Relaxed structures: P4/mbm YB4(001) on P2/c ScNbO4(010)

1 cell of YB4(001) on 2 of ScNbO4(010), with [010] along [101]; the film is strained by +1.6% and −4.2% in the plane and +0.5% along its normal. The learned potential PET-MAD placed the film on the substrate, for up to three pairs of terminations. DFT then relaxed up to 6 Å on each side of the interface, with the rest of the substrate held and the rest of the film rigid, and the same atoms of each slab alone.

The interface (48 B, 16 Nb, 64 O, 16 Sc and 12 Y atoms), relaxed in r2SCAN+rVV10:
156
Lattice="-4.716 5.0879 0 -4.9193 -5.0879 0 0 0 48" pbc="T T F"
O -6.123 -2.276 6.625
O -8.393 -0.251 6.624
O -3.575 -0.251 6.624
O -6.021 2.811 6.625
Sc -4.9 -3.807 7.278
Sc -4.798 1.281 7.278
Nb -7.26 -1.265 7.686
Nb -2.442 -1.265 7.686
O -3.557 -2.783 8.265
O -6.14 0.254 8.261
O -1.322 0.254 8.261
O -3.456 2.305 8.265
O -6.195 -2.28 9.398
O -8.314 -0.255 9.398
O -3.497 -0.255 9.398
O -6.093 2.808 9.398
Nb -7.199 1.275 9.905
Nb -2.382 1.275 9.905
Sc -4.841 -1.272 10.593
Sc -4.74 3.816 10.593
O -3.737 -3 11.034
O -5.952 0.456 11.034
O -1.135 0.456 11.034
O -3.635 2.088 11.034
O -5.998 -2.071 12.286
O -8.506 -0.473 12.286
O -3.688 -0.473 12.286
O -5.896 3.017 12.286
Sc -4.894 -3.816 12.681
Sc -4.792 1.272 12.681
Nb -7.252 -1.272 13.437
Nb -2.434 -1.272 13.437
O -3.521 -2.857 13.884
O -6.166 0.313 13.884
O -1.348 0.313 13.884
O -3.419 2.231 13.884
O -6.216 -2.231 15.076
O -8.287 -0.313 15.076
O -3.47 -0.313 15.076
O -6.115 2.857 15.076
Nb -7.201 1.272 15.523
Nb -2.383 1.272 15.523
Sc -4.843 -1.272 16.279
Sc -4.741 3.816 16.279
O -3.739 -3.017 16.673
O -5.947 0.473 16.673
O -1.13 0.473 16.673
O -3.637 2.071 16.673
O -5.998 -2.071 17.959
O -8.506 -0.473 17.959
O -3.688 -0.473 17.959
O -5.896 3.017 17.959
Sc -4.894 -3.816 18.354
Sc -4.792 1.272 18.354
Nb -7.252 -1.272 19.11
Nb -2.434 -1.272 19.11
O -3.521 -2.857 19.557
O -6.166 0.313 19.557
O -1.348 0.313 19.557
O -3.419 2.231 19.557
O -6.216 -2.231 20.748
O -8.287 -0.313 20.748
O -3.47 -0.313 20.748
O -6.115 2.857 20.748
Nb -7.201 1.272 21.195
Nb -2.383 1.272 21.195
Sc -4.843 -1.272 21.951
Sc -4.741 3.816 21.951
O -3.739 -3.017 22.346
O -5.947 0.473 22.346
O -1.13 0.473 22.346
O -3.637 2.071 22.346
O -5.998 -2.082 23.641
O -8.512 -0.485 23.639
O -3.69 -0.461 23.641
O -5.892 3.03 23.639
Sc -4.889 -3.819 24.006
Sc -4.799 1.276 24.006
Nb -7.274 -1.316 24.786
Nb -2.412 -1.225 24.786
O -3.515 -2.84 25.18
O -6.176 0.3 25.181
O -1.351 0.347 25.234
O -3.42 2.201 25.234
O -8.323 -0.328 26.434
O -6.086 2.878 26.434
O -6.259 -2.191 26.5
O -3.434 -0.347 26.499
Nb -7.206 1.275 26.739
Nb -2.389 1.276 26.94
Sc -4.847 -1.268 27.617
Sc -4.746 3.82 27.617
O -3.653 -2.961 27.944
O -6.04 0.425 27.942
O -1.08 0.531 28.042
O -3.695 2.021 28.043
Y -4.489 -3.821 29.835
Y -5.216 1.286 29.835
B -4.852 -1.268 30.271
B -4.75 3.82 30.28
B -3.807 -1.948 31.536
B -8.605 -0.6 31.539
B -5.897 -0.586 31.536
B -5.816 3.153 31.539
B -5.586 -2.309 31.555
B -4.118 -0.226 31.555
B -0.737 -0.219 31.565
B -7.239 0.436 31.594
B -7.182 2.117 31.595
B -4.048 2.772 31.565
B -3.25 1.266 31.685
B -1.535 1.287 31.685
B -4.852 -1.267 32.739
B -4.751 3.82 32.745
Y -4.269 -3.817 33.566
Y -7.274 -1.993 33.618
Y -2.431 -0.542 33.618
Y -5.435 1.282 33.566
B -4.852 -1.267 34.385
B -4.751 3.821 34.389
B -5.549 -2.338 35.581
B -3.82 -1.974 35.583
B -8.602 -0.585 35.585
B -5.885 -0.56 35.582
B -4.154 -0.199 35.584
B -0.678 -0.177 35.583
B -7.234 0.419 35.584
B -3.254 1.261 35.582
B -1.532 1.294 35.582
B -7.189 2.132 35.585
B -4.11 2.729 35.584
B -5.82 3.137 35.583
B -4.853 -1.268 36.783
B -4.751 3.821 36.782
Y -4.289 -3.815 37.637
Y -7.272 -1.957 37.641
Y -2.437 -0.585 37.642
Y -5.421 1.281 37.635
B -4.855 -1.269 38.41
B -4.752 3.818 38.408
B -7.245 0.418 39.505
B -7.184 2.133 39.511
B -5.529 -2.35 39.61
B -3.834 -1.994 39.622
B -8.631 -0.549 39.614
B -5.88 -0.545 39.619
B -4.185 -0.187 39.614
B -0.677 -0.185 39.609
B -3.245 1.267 39.56
B -1.542 1.281 39.556
B -4.112 2.733 39.609
B -5.794 3.094 39.615
B -4.858 -1.27 40.867
B -4.754 3.82 40.859
Y -7.271 -1.902 41.379
Y -2.443 -0.637 41.373

The strained slab of P4/mbm YB4(001) alone (48 B and 12 Y atoms), relaxed in r2SCAN+rVV10:
60
Lattice="-4.716 5.0879 0 -4.9193 -5.0879 0 0 0 25.6" pbc="T T F"
Y -4.438 -3.815 7.037
Y -5.27 1.286 7.037
B -4.854 -1.265 7.454
B -4.752 3.823 7.453
B -5.583 -2.308 8.737
B -3.811 -1.942 8.721
B -8.606 -0.599 8.723
B -5.896 -0.587 8.721
B -4.125 -0.221 8.736
B -0.729 -0.209 8.731
B -4.059 2.767 8.731
B -5.818 3.158 8.723
B -7.237 0.434 8.757
B -3.266 1.266 8.84
B -1.522 1.293 8.84
B -7.186 2.124 8.757
B -4.853 -1.264 9.93
B -4.752 3.823 9.929
Y -4.274 -3.814 10.749
Y -5.433 1.285 10.749
Y -7.274 -1.987 10.789
Y -2.433 -0.542 10.788
B -4.853 -1.265 11.57
B -4.752 3.823 11.572
B -5.55 -2.335 12.764
B -3.82 -1.971 12.766
B -8.603 -0.582 12.767
B -5.886 -0.557 12.765
B -4.154 -0.197 12.766
B -0.678 -0.174 12.765
B -7.234 0.422 12.766
B -3.255 1.264 12.764
B -1.532 1.297 12.764
B -7.19 2.135 12.768
B -4.111 2.732 12.766
B -5.821 3.14 12.765
B -4.854 -1.265 13.965
B -4.752 3.824 13.964
Y -4.289 -3.812 14.82
Y -7.273 -1.954 14.823
Y -2.437 -0.582 14.825
Y -5.422 1.284 14.817
B -4.855 -1.266 15.592
B -4.753 3.821 15.59
B -7.246 0.421 16.688
B -3.246 1.27 16.742
B -1.543 1.284 16.739
B -7.184 2.136 16.694
B -5.53 -2.347 16.793
B -3.835 -1.991 16.804
B -8.631 -0.546 16.796
B -5.881 -0.542 16.802
B -4.186 -0.184 16.797
B -0.678 -0.182 16.792
B -4.113 2.736 16.792
B -5.795 3.097 16.797
B -4.859 -1.267 18.05
B -4.755 3.823 18.041
Y -7.271 -1.899 18.562
Y -2.444 -0.634 18.555

The interface (48 B, 16 Nb, 64 O, 16 Sc and 12 Y atoms), relaxed in r2SCAN+rVV10:
156
Lattice="-4.716 5.0879 0 -4.9193 -5.0879 0 0 0 48" pbc="T T F"
O -6.123 -2.276 7.07
O -8.393 -0.251 7.069
O -3.575 -0.251 7.069
O -6.021 2.811 7.07
Sc -4.9 -3.807 7.723
Sc -4.798 1.281 7.723
Nb -7.26 -1.265 8.131
Nb -2.442 -1.265 8.131
O -3.557 -2.783 8.71
O -6.14 0.254 8.705
O -1.322 0.254 8.705
O -3.456 2.305 8.71
O -6.195 -2.28 9.843
O -8.314 -0.255 9.843
O -3.497 -0.255 9.843
O -6.093 2.808 9.843
Nb -7.199 1.275 10.35
Nb -2.382 1.275 10.35
Sc -4.841 -1.272 11.038
Sc -4.74 3.816 11.038
O -3.737 -3 11.479
O -5.952 0.456 11.478
O -1.135 0.456 11.478
O -3.635 2.088 11.479
O -5.998 -2.071 12.731
O -8.506 -0.473 12.731
O -3.688 -0.473 12.731
O -5.896 3.017 12.731
Sc -4.894 -3.816 13.126
Sc -4.792 1.272 13.126
Nb -7.252 -1.272 13.882
Nb -2.434 -1.272 13.882
O -3.521 -2.857 14.329
O -6.166 0.313 14.329
O -1.348 0.313 14.329
O -3.419 2.231 14.329
O -6.216 -2.231 15.52
O -8.287 -0.313 15.52
O -3.47 -0.313 15.52
O -6.115 2.857 15.52
Nb -7.201 1.272 15.968
Nb -2.383 1.272 15.968
Sc -4.843 -1.272 16.724
Sc -4.741 3.816 16.724
O -3.739 -3.017 17.118
O -5.947 0.473 17.118
O -1.13 0.473 17.118
O -3.637 2.071 17.118
O -5.998 -2.071 18.404
O -8.506 -0.473 18.404
O -3.688 -0.473 18.404
O -5.896 3.017 18.404
Sc -4.894 -3.816 18.799
Sc -4.792 1.272 18.799
Nb -7.252 -1.272 19.555
Nb -2.434 -1.272 19.555
O -3.521 -2.857 20.002
O -6.166 0.313 20.002
O -1.348 0.313 20.002
O -3.419 2.231 20.002
O -6.216 -2.231 21.193
O -8.287 -0.313 21.193
O -3.47 -0.313 21.193
O -6.115 2.857 21.193
Nb -7.201 1.272 21.64
Nb -2.383 1.272 21.64
Sc -4.843 -1.272 22.396
Sc -4.741 3.816 22.396
O -3.739 -3.017 22.791
O -5.947 0.473 22.791
O -1.13 0.473 22.791
O -3.637 2.071 22.791
O -5.999 -2.061 24.113
O -8.509 -0.48 24.101
O -3.693 -0.477 24.095
O -5.9 3.033 24.112
Sc -4.786 1.287 24.438
Sc -4.886 -3.807 24.451
Nb -7.286 -1.298 25.276
Nb -2.474 -1.289 25.273
O -3.484 -2.889 25.636
O -6.175 0.341 25.61
O -1.371 0.347 25.621
O -3.393 2.199 25.637
O -6.17 -2.179 26.969
O -8.27 -0.377 26.968
O -3.465 -0.396 26.98
O -6.046 2.921 26.968
Nb -7.033 1.226 27.222
Nb -2.273 1.207 27.239
Sc -4.875 -1.291 28.292
Sc -4.723 3.878 28.259
O -3.651 -2.998 28.373
O -5.896 0.437 28.353
O -1.101 0.466 28.366
O -3.601 2.1 28.375
B -3.607 -3.051 29.787
B -3.55 2.043 29.79
B -7.398 -2.31 30.947
B -4.673 -2.288 30.902
B -2.908 -1.933 30.941
B -4.229 3.161 30.907
B -4.339 -4.08 30.957
B -2.867 1.001 30.954
B -7.304 1.369 30.976
B -4.606 1.36 30.982
B -6.029 -1.321 31.061
B -2.032 -0.472 31.121
B -5.967 0.376 31.107
B -5.041 4.639 31.108
B -3.646 -2.985 32.113
B -3.552 2.098 32.116
Y -6.065 -3.72 32.908
Y -7.787 -0.459 32.887
Y -4.211 -0.448 32.921
Y -5.941 2.823 32.961
B -3.659 -2.978 33.763
B -3.543 2.111 33.767
B -4.342 -4.056 34.964
B -7.404 -2.287 34.959
B -4.693 -2.282 34.958
B -2.962 -1.912 34.967
B -6.036 -1.288 34.991
B -2.05 -0.451 34.966
B -5.979 0.419 34.973
B -2.892 1.024 34.961
B -7.33 1.404 34.95
B -4.605 1.412 34.959
B -4.2 3.187 34.968
B -5.047 4.657 34.977
B -3.648 -2.985 36.158
B -3.546 2.104 36.159
Y -6.069 -3.709 36.987
Y -7.78 -0.445 36.976
Y -4.235 -0.436 36.976
Y -5.944 2.818 36.986
B -3.649 -2.987 37.772
B -3.546 2.102 37.774
B -4.331 -4.053 38.983
B -7.41 -2.311 38.987
B -4.683 -2.303 38.986
B -2.967 -1.922 38.985
B -6.035 -1.316 38.962
B -2.063 -0.453 38.978
B -5.98 0.43 38.962
B -2.902 1.027 38.987
B -7.331 1.417 38.985
B -4.605 1.424 38.985
B -4.193 3.174 38.989
B -5.031 4.654 38.976
B -3.649 -2.987 40.296
B -3.548 2.101 40.298
Y -7.801 -0.441 40.762
Y -4.221 -0.437 40.759
Y -6.065 -3.68 40.854
Y -5.949 2.796 40.853

The strained slab of P4/mbm YB4(001) alone (48 B and 12 Y atoms), relaxed in r2SCAN+rVV10:
60
Lattice="-4.716 5.0879 0 -4.9193 -5.0879 0 0 0 24" pbc="T T F"
B -3.68 -2.945 6.589
B -3.579 2.142 6.592
B -4.423 -4.061 7.53
B -7.399 -2.193 7.543
B -4.761 -2.184 7.538
B -2.937 -1.83 7.529
B -2.87 1.013 7.528
B -7.316 1.38 7.537
B -4.677 1.39 7.543
B -4.287 3.272 7.528
B -6.006 0.43 7.749
B -6.071 -1.234 7.75
B -2.061 -0.416 7.763
B -0.38 -0.387 7.764
B -3.68 -2.946 8.65
B -3.579 2.142 8.65
Y -6.1 -3.669 9.539
Y -7.827 -0.405 9.531
Y -4.25 -0.397 9.531
Y -5.976 2.867 9.54
B -3.68 -2.945 10.324
B -3.578 2.143 10.327
B -4.37 -4.017 11.535
B -7.437 -2.251 11.526
B -4.72 -2.245 11.524
B -2.99 -1.873 11.535
B -2.925 1.061 11.535
B -7.356 1.443 11.524
B -4.638 1.45 11.527
B -4.232 3.225 11.535
B -6.066 -1.254 11.565
B -2.081 -0.411 11.551
B -6.009 0.453 11.565
B -5.075 4.697 11.551
B -3.679 -2.944 12.727
B -3.577 2.145 12.727
Y -7.811 -0.404 13.544
Y -4.266 -0.396 13.545
Y -6.1 -3.669 13.556
Y -5.976 2.859 13.555
B -3.68 -2.946 14.34
B -3.578 2.142 14.343
B -6.067 -1.276 15.531
B -2.095 -0.412 15.547
B -6.011 0.471 15.53
B -5.063 4.695 15.545
B -4.362 -4.013 15.552
B -7.442 -2.27 15.555
B -4.714 -2.262 15.555
B -2.999 -1.881 15.554
B -2.934 1.068 15.556
B -7.362 1.458 15.553
B -4.636 1.465 15.554
B -4.224 3.215 15.557
B -3.68 -2.946 16.865
B -3.579 2.142 16.867
Y -7.832 -0.4 17.331
Y -4.253 -0.397 17.328
Y -6.096 -3.639 17.422
Y -5.98 2.837 17.422

The interface (48 B, 16 Nb, 64 O, 16 Sc and 12 Y atoms), relaxed in r2SCAN+rVV10:
156
Lattice="-4.716 5.0879 0 -4.9193 -5.0879 0 0 0 48" pbc="T T F"
O -6.123 -2.276 6.983
O -8.393 -0.251 6.982
O -3.575 -0.251 6.982
O -6.021 2.811 6.983
Sc -4.9 -3.807 7.636
Sc -4.798 1.281 7.636
Nb -7.26 -1.265 8.044
Nb -2.442 -1.265 8.044
O -3.557 -2.783 8.623
O -6.14 0.254 8.618
O -1.322 0.254 8.618
O -3.456 2.305 8.623
O -6.195 -2.28 9.756
O -8.314 -0.255 9.755
O -3.497 -0.255 9.755
O -6.093 2.808 9.756
Nb -7.199 1.275 10.263
Nb -2.382 1.275 10.263
Sc -4.841 -1.272 10.951
Sc -4.74 3.816 10.951
O -3.737 -3 11.392
O -5.952 0.456 11.391
O -1.135 0.456 11.391
O -3.635 2.088 11.392
O -5.998 -2.071 12.644
O -8.506 -0.473 12.644
O -3.688 -0.473 12.644
O -5.896 3.017 12.644
Sc -4.894 -3.816 13.039
Sc -4.792 1.272 13.039
Nb -7.252 -1.272 13.795
Nb -2.434 -1.272 13.795
O -3.521 -2.857 14.242
O -6.166 0.313 14.242
O -1.348 0.313 14.242
O -3.419 2.231 14.242
O -6.216 -2.231 15.433
O -8.287 -0.313 15.433
O -3.47 -0.313 15.433
O -6.115 2.857 15.433
Nb -7.201 1.272 15.881
Nb -2.383 1.272 15.881
Sc -4.843 -1.272 16.637
Sc -4.741 3.816 16.637
O -3.739 -3.017 17.031
O -5.947 0.473 17.031
O -1.13 0.473 17.031
O -3.637 2.071 17.031
O -5.998 -2.071 18.317
O -8.506 -0.473 18.317
O -3.688 -0.473 18.317
O -5.896 3.017 18.317
Sc -4.894 -3.816 18.712
Sc -4.792 1.272 18.712
Nb -7.252 -1.272 19.468
Nb -2.434 -1.272 19.468
O -3.521 -2.857 19.915
O -6.166 0.313 19.915
O -1.348 0.313 19.915
O -3.419 2.231 19.915
O -6.216 -2.231 21.106
O -8.287 -0.313 21.106
O -3.47 -0.313 21.106
O -6.115 2.857 21.106
Nb -7.201 1.272 21.553
Nb -2.383 1.272 21.553
Sc -4.843 -1.272 22.309
Sc -4.741 3.816 22.309
O -3.739 -3.017 22.704
O -5.947 0.473 22.704
O -1.13 0.473 22.704
O -3.637 2.071 22.704
O -6.014 -2.097 23.921
O -5.911 3.008 23.94
O -8.505 -0.476 23.97
O -3.698 -0.47 24.015
Sc -4.895 -3.803 24.372
Sc -4.804 1.292 24.389
Nb -7.275 -1.326 25.097
Nb -2.444 -1.303 25.132
O -3.487 -2.912 25.587
O -6.076 0.194 25.586
O -1.271 0.23 25.582
O -3.385 2.176 25.632
O -6.057 -2.365 26.579
O -5.957 2.692 26.587
O -8.227 -0.426 26.761
O -3.314 -0.451 26.893
Nb -7.067 1.186 27.164
Nb -2.151 1.205 27.227
Sc -4.828 -1.433 27.82
Sc -4.637 3.542 27.787
O -3.462 -2.916 28.359
O -6.24 -0.06 28.436
O -1.051 0.07 28.391
O -3.522 1.88 28.451
Y -2.356 -0.95 30.034
Y -4.42 -4.017 30.083
Y -7.22 -2.027 30.081
Y -5.258 1.082 30.129
B -4.776 -1.45 30.61
B -4.682 3.617 30.62
B -5.49 -2.532 31.927
B -3.768 -2.166 31.874
B -8.567 -0.777 31.921
B -5.82 -0.776 31.889
B -4.095 -0.406 31.916
B -0.644 -0.404 31.893
B -7.186 0.208 31.903
B -3.2 1.066 31.922
B -1.476 1.087 31.922
B -7.129 1.939 31.899
B -4.039 2.551 31.9
B -5.751 2.929 31.931
B -4.792 -1.469 33.112
B -4.699 3.62 33.117
Y -4.211 -4.019 33.895
Y -7.212 -2.17 33.894
Y -2.38 -0.76 33.897
Y -5.386 1.085 33.905
B -4.797 -1.471 34.743
B -4.698 3.621 34.747
B -5.495 -2.539 35.93
B -3.765 -2.175 35.932
B -8.548 -0.786 35.933
B -5.83 -0.761 35.931
B -4.099 -0.4 35.932
B -0.623 -0.377 35.931
B -7.179 0.219 35.932
B -3.2 1.06 35.93
B -1.477 1.093 35.93
B -7.134 1.931 35.934
B -4.056 2.529 35.932
B -5.766 2.937 35.931
B -4.799 -1.468 37.14
B -4.696 3.621 37.14
Y -4.259 -4.017 37.939
Y -7.219 -2.148 37.937
Y -2.381 -0.797 37.935
Y -5.344 1.08 37.937
B -4.799 -1.47 38.802
B -4.698 3.618 38.803
B -7.191 0.24 39.712
B -3.178 1.058 39.733
B -1.506 1.086 39.726
B -7.128 1.908 39.718
B -5.542 -2.583 39.934
B -3.726 -2.224 39.931
B -8.525 -0.722 39.929
B -5.884 -0.727 39.925
B -4.062 -0.359 39.947
B -0.685 -0.344 39.943
B -4.007 2.485 39.941
B -5.794 2.869 39.919
B -4.806 -1.472 40.885
B -4.701 3.615 40.881

The strained slab of P4/mbm YB4(001) alone (48 B and 12 Y atoms), relaxed in r2SCAN+rVV10:
60
Lattice="-4.716 5.0879 0 -4.9193 -5.0879 0 0 0 24" pbc="T T F"
Y -7.262 -1.988 6.581
Y -2.42 -0.605 6.581
Y -4.289 -3.843 6.683
Y -5.393 1.251 6.683
B -4.841 -1.296 7.147
B -4.739 3.792 7.151
B -5.519 -2.37 8.445
B -3.804 -1.983 8.439
B -8.599 -0.615 8.444
B -5.878 -0.609 8.439
B -4.163 -0.222 8.445
B -0.663 -0.213 8.443
B -3.258 1.237 8.445
B -1.505 1.258 8.445
B -4.099 2.709 8.443
B -5.799 3.11 8.444
B -7.226 0.382 8.454
B -7.173 2.113 8.455
B -4.841 -1.296 9.645
B -4.739 3.792 9.645
Y -4.261 -3.843 10.445
Y -7.262 -2.018 10.43
Y -2.42 -0.574 10.429
Y -5.421 1.251 10.445
B -4.841 -1.296 11.281
B -4.74 3.792 11.283
B -5.537 -2.367 12.466
B -3.808 -2.003 12.468
B -8.591 -0.614 12.469
B -5.873 -0.589 12.467
B -4.142 -0.228 12.468
B -0.666 -0.205 12.467
B -7.222 0.391 12.468
B -3.243 1.232 12.466
B -1.52 1.265 12.466
B -7.177 2.103 12.47
B -4.099 2.701 12.468
B -5.808 3.109 12.467
B -4.841 -1.296 13.676
B -4.739 3.793 13.676
Y -4.301 -3.845 14.475
Y -7.262 -1.976 14.473
Y -2.423 -0.625 14.471
Y -5.387 1.252 14.473
B -4.842 -1.298 15.338
B -4.74 3.79 15.339
B -7.234 0.412 16.248
B -3.221 1.23 16.269
B -1.549 1.258 16.262
B -7.171 2.08 16.253
B -5.585 -2.411 16.47
B -3.769 -2.052 16.467
B -5.927 -0.555 16.46
B -8.567 -0.55 16.465
B -4.105 -0.187 16.483
B -0.727 -0.172 16.479
B -4.049 2.657 16.477
B -5.837 3.042 16.455
B -4.849 -1.3 17.421
B -4.744 3.787 17.417
